Relaxed structures from a DFT study of Si on N's site next to a vacancy of N in Si3N4 (P63/m)

They can include metastable forms, forms that only their symmetry keeps from distorting, and reference structures, such as a clean host or a free molecule. Many lattices were held, and may come from another functional. Learned potentials proposed many of the starting structures, and made any amorphous part.

A supercell with the defect (46 N and 37 Si atoms, charge +2), relaxed in HSE06:
83
Lattice="3.8027 -6.5865 -5.8122 3.8027 6.5865 -5.8122 7.6055 0 5.8122" pbc="T T T"
N 6.473 -1.807 -9.485
N 9.989 -0.22 -9.404
Si 5.723 -1.302 -8.022
N 5.363 0.371 -7.997
N 8.956 1.944 -7.97
Si 7.398 2.692 -8.004
Si 10.016 -1.137 -7.924
Si 7.874 -2.708 -6.528
N 6.358 -1.884 -6.543
Si 5.195 1.236 -6.533
Si 9.797 1.526 -6.503
N 6.585 2.242 -6.534
N 9.961 -0.208 -6.442
N 3.803 -2.179 -5.35
Si 3.612 -3.903 -5.153
Si 5.392 -1.49 -5.161
N 5.184 -4.626 -5.096
N 5.198 0.234 -5.116
N 8.968 2.05 -5.068
Si 7.342 2.691 -5.074
N 4.896 4.381 -5.111
Si 6.247 5.438 -5.063
N 8.641 -2.242 -5.043
Si 13.073 -1.472 -5.018
N 12.726 0.215 -5.048
N 7.591 4.379 -5.002
Si 9.894 -1.066 -4.912
N 11.408 -2.189 -4.664
N 2.794 -4.314 -3.685
Si 7.72 -2.719 -3.658
N 6.153 -2 -3.697
N 2.465 -0.225 -3.718
Si 5.973 -5.09 -3.617
N 7.571 -4.43 -3.622
Si 5.184 1.139 -3.634
Si 12.823 1.237 -3.65
N 3.825 2.199 -3.636
N 6.568 2.18 -3.613
N 11.47 2.304 -3.637
Si 9.797 2.428 -3.635
Si 4.129 3.891 -3.645
N 9.962 4.361 -3.619
Si 11.395 -2.159 -2.744
Si 9.648 -0.902 -2.368
Si 11.202 -4.273 -2.206
N 3.801 -2.188 -2.215
N 8.413 -2.094 -2.216
Si 5.385 -1.53 -2.213
Si 2.468 -1.109 -2.203
N 5.235 0.194 -2.185
N 8.968 2.088 -2.189
N 4.889 4.357 -2.157
Si 7.326 2.688 -2.144
Si 9.157 5.035 -2.114
N 7.579 4.391 -2.046
N 9.87 -0.102 -0.828
N 11.41 2.256 -0.761
Si 8.933 -5.467 -0.72
N 10.388 -4.547 -0.724
N 7.59 -4.389 -0.721
Si 7.758 -2.668 -0.744
N 6.169 -2.012 -0.732
N 2.472 -0.225 -0.706
Si 5.184 1.114 -0.718
Si 2.253 1.477 -0.707
Si 9.817 1.614 -0.747
N 3.826 2.177 -0.712
N 6.591 2.154 -0.683
Si 11.643 3.963 -0.722
N 10.025 4.636 -0.684
Si 10.041 -1.111 0.594
N 8.613 -2.098 0.666
Si 5.345 -1.563 0.693
N 5.173 0.133 0.72
N 9.015 2.041 0.739
Si 7.385 2.589 0.782
N 6.59 1.906 2.14
Si 7.959 -2.582 2.163
Si 5.1 1.071 2.166
Si 9.868 1.491 2.156
N 8.614 -2.049 3.633
N 5.163 0.149 3.635
N 9.024 1.774 3.633

A supercell with the defect (46 N and 37 Si atoms, charge +2), relaxed in PBEsol:
83
Lattice="3.8027 -6.5865 -5.8122 3.8027 6.5865 -5.8122 7.6055 0 5.8122" pbc="T T T"
N 6.485 -1.811 -9.485
N 10.001 -0.207 -9.405
Si 5.728 -1.321 -8.019
N 5.366 0.357 -7.995
N 8.943 1.948 -7.973
Si 7.38 2.692 -8.003
Si 10.033 -1.126 -7.926
Si 7.898 -2.706 -6.526
N 6.374 -1.891 -6.538
Si 5.183 1.224 -6.532
Si 9.791 1.537 -6.509
N 6.568 2.244 -6.534
N 9.974 -0.196 -6.447
N 3.802 -2.18 -5.37
Si 3.596 -3.9 -5.153
Si 5.396 -1.505 -5.163
N 5.174 -4.614 -5.095
N 5.187 0.219 -5.116
N 8.952 2.037 -5.071
Si 7.327 2.688 -5.073
N 4.914 4.382 -5.112
Si 6.261 5.451 -5.063
N 8.668 -2.237 -5.04
Si 13.071 -1.494 -5.016
N 12.707 0.196 -5.049
N 7.594 4.375 -4.994
Si 9.912 -1.036 -4.905
N 11.403 -2.182 -4.658
N 2.774 -4.309 -3.686
Si 7.738 -2.714 -3.659
N 6.157 -2.014 -3.698
N 2.47 -0.211 -3.72
Si 12.815 1.218 -3.651
Si 5.969 -5.074 -3.618
N 7.573 -4.424 -3.62
Si 5.17 1.124 -3.634
N 3.822 2.199 -3.634
N 6.551 2.174 -3.613
N 11.466 2.287 -3.637
Si 9.789 2.414 -3.638
Si 4.148 3.888 -3.645
N 9.972 4.349 -3.62
Si 11.38 -2.146 -2.729
Si 9.647 -0.853 -2.378
Si 11.182 -4.264 -2.201
N 3.798 -2.188 -2.218
N 8.425 -2.073 -2.218
Si 5.39 -1.545 -2.212
Si 2.474 -1.095 -2.205
N 5.233 0.18 -2.184
N 8.951 2.07 -2.192
N 4.91 4.355 -2.158
Si 7.309 2.683 -2.144
Si 9.169 5.021 -2.117
N 7.586 4.384 -2.04
N 9.872 -0.084 -0.819
N 11.408 2.257 -0.762
Si 8.919 -5.483 -0.721
N 10.372 -4.556 -0.718
N 7.589 -4.386 -0.727
Si 7.775 -2.666 -0.747
N 6.175 -2.029 -0.732
N 2.481 -0.211 -0.707
Si 5.175 1.102 -0.718
Si 2.248 1.495 -0.706
Si 9.808 1.633 -0.741
N 6.577 2.15 -0.681
N 3.828 2.18 -0.71
Si 11.658 3.963 -0.722
N 10.034 4.624 -0.683
Si 10.05 -1.1 0.592
N 8.625 -2.097 0.665
Si 5.355 -1.577 0.696
N 5.167 0.121 0.72
N 9.006 2.071 0.741
Si 7.365 2.605 0.785
N 6.58 1.903 2.141
Si 7.972 -2.595 2.162
Si 5.089 1.061 2.166
Si 9.857 1.508 2.156
N 8.621 -2.041 3.633
N 5.158 0.136 3.633
N 9.012 1.79 3.635

A supercell with the defect (46 N and 37 Si atoms, charge +2), relaxed in RPBE:
83
Lattice="3.8027 -6.5865 -5.8122 3.8027 6.5865 -5.8122 7.6055 0 5.8122" pbc="T T T"
N 6.487 -1.8 -9.485
N 9.998 -0.21 -9.403
Si 5.724 -1.321 -8.019
N 5.363 0.357 -7.995
N 8.943 1.942 -7.972
Si 7.383 2.69 -8.004
Si 10.033 -1.129 -7.922
Si 7.895 -2.703 -6.525
N 6.374 -1.886 -6.539
Si 5.185 1.225 -6.533
Si 9.793 1.534 -6.509
N 6.572 2.24 -6.535
N 9.972 -0.197 -6.443
N 3.8 -2.181 -5.374
Si 3.599 -3.902 -5.154
Si 5.395 -1.502 -5.164
N 5.175 -4.62 -5.094
N 5.19 0.221 -5.116
N 8.952 2.021 -5.067
Si 7.331 2.683 -5.072
N 4.91 4.385 -5.112
Si 6.259 5.449 -5.063
N 8.663 -2.231 -5.038
Si 13.071 -1.489 -5.014
N 12.706 0.2 -5.05
N 7.593 4.372 -4.997
Si 9.905 -1.031 -4.897
N 11.402 -2.181 -4.661
N 2.778 -4.312 -3.687
Si 7.735 -2.711 -3.658
N 6.153 -2.012 -3.699
N 2.468 -0.212 -3.721
Si 12.818 1.219 -3.651
Si 5.971 -5.078 -3.618
N 7.575 -4.422 -3.619
Si 5.172 1.126 -3.634
N 3.822 2.201 -3.633
N 6.557 2.169 -3.613
N 11.466 2.286 -3.638
Si 9.79 2.41 -3.638
Si 4.145 3.892 -3.644
N 9.97 4.352 -3.62
Si 11.377 -2.144 -2.725
Si 9.646 -0.846 -2.386
Si 11.185 -4.261 -2.201
N 3.796 -2.189 -2.22
N 8.423 -2.064 -2.219
Si 5.388 -1.543 -2.213
Si 2.47 -1.096 -2.206
N 5.238 0.182 -2.184
N 8.951 2.055 -2.196
N 4.908 4.357 -2.157
Si 7.313 2.679 -2.144
Si 9.168 5.023 -2.116
N 7.587 4.382 -2.037
N 9.873 -0.086 -0.822
N 11.41 2.259 -0.764
Si 8.922 -5.481 -0.722
N 10.378 -4.56 -0.718
N 7.591 -4.383 -0.729
Si 7.773 -2.661 -0.749
N 6.172 -2.027 -0.733
N 2.478 -0.212 -0.707
Si 5.178 1.103 -0.717
Si 2.249 1.493 -0.706
Si 9.811 1.63 -0.742
N 6.583 2.145 -0.68
N 3.829 2.181 -0.708
Si 11.655 3.967 -0.723
N 10.033 4.63 -0.681
Si 10.048 -1.1 0.59
N 8.618 -2.09 0.665
Si 5.353 -1.575 0.696
N 5.171 0.122 0.72
N 9.009 2.07 0.74
Si 7.369 2.602 0.786
N 6.589 1.894 2.141
Si 7.968 -2.593 2.162
Si 5.093 1.062 2.166
Si 9.858 1.507 2.156
N 8.612 -2.032 3.632
N 5.16 0.138 3.633
N 9.014 1.794 3.635

A supercell with the defect (46 N and 37 Si atoms, charge +2), relaxed in r2SCAN:
83
Lattice="3.8027 -6.5865 -5.8122 3.8027 6.5865 -5.8122 7.6055 0 5.8122" pbc="T T T"
N 6.473 -1.803 -9.486
N 9.988 -0.222 -9.404
Si 5.72 -1.303 -8.021
N 5.366 0.372 -7.996
N 8.956 1.941 -7.971
Si 7.399 2.692 -8.003
Si 10.016 -1.14 -7.926
Si 7.872 -2.708 -6.529
N 6.358 -1.883 -6.543
Si 5.197 1.236 -6.532
Si 9.797 1.524 -6.506
N 6.586 2.244 -6.533
N 9.962 -0.208 -6.446
N 3.803 -2.179 -5.347
Si 3.614 -3.904 -5.151
Si 5.393 -1.489 -5.16
N 5.184 -4.627 -5.095
N 5.199 0.234 -5.115
N 8.969 2.047 -5.07
Si 7.344 2.69 -5.075
N 4.895 4.38 -5.111
Si 6.245 5.437 -5.064
N 8.641 -2.244 -5.044
Si 13.074 -1.469 -5.02
N 12.726 0.217 -5.049
N 7.59 4.379 -5.007
Si 9.891 -1.063 -4.913
N 11.409 -2.188 -4.669
N 2.794 -4.314 -3.685
Si 7.72 -2.719 -3.658
N 6.152 -2 -3.697
N 2.465 -0.224 -3.716
Si 5.974 -5.092 -3.617
N 7.572 -4.43 -3.621
Si 5.186 1.14 -3.634
Si 12.824 1.237 -3.649
N 3.825 2.199 -3.635
N 6.571 2.179 -3.613
N 11.47 2.3 -3.636
Si 9.799 2.417 -3.636
Si 4.127 3.891 -3.645
N 9.961 4.361 -3.62
Si 11.391 -2.152 -2.743
Si 9.645 -0.897 -2.367
Si 11.202 -4.266 -2.205
N 3.801 -2.188 -2.215
N 8.413 -2.094 -2.216
Si 5.385 -1.529 -2.213
Si 2.466 -1.111 -2.203
N 5.238 0.194 -2.185
N 8.969 2.082 -2.189
N 4.89 4.354 -2.158
Si 7.329 2.685 -2.144
Si 9.157 5.037 -2.115
N 7.581 4.389 -2.049
N 9.87 -0.103 -0.823
N 11.411 2.255 -0.759
Si 8.934 -5.465 -0.721
N 10.389 -4.546 -0.724
N 7.59 -4.388 -0.722
Si 7.756 -2.667 -0.744
N 6.167 -2.012 -0.732
N 2.471 -0.226 -0.706
Si 5.185 1.115 -0.719
Si 2.253 1.477 -0.707
Si 9.819 1.612 -0.746
N 3.826 2.177 -0.712
N 6.593 2.152 -0.684
Si 11.642 3.963 -0.722
N 10.025 4.637 -0.684
Si 10.04 -1.113 0.597
N 8.611 -2.098 0.667
Si 5.344 -1.561 0.693
N 5.173 0.135 0.72
N 9.018 2.043 0.739
Si 7.388 2.588 0.781
N 6.593 1.907 2.14
Si 7.954 -2.582 2.163
Si 5.102 1.073 2.166
Si 9.868 1.491 2.157
N 8.611 -2.048 3.633
N 5.163 0.151 3.634
N 9.024 1.78 3.633
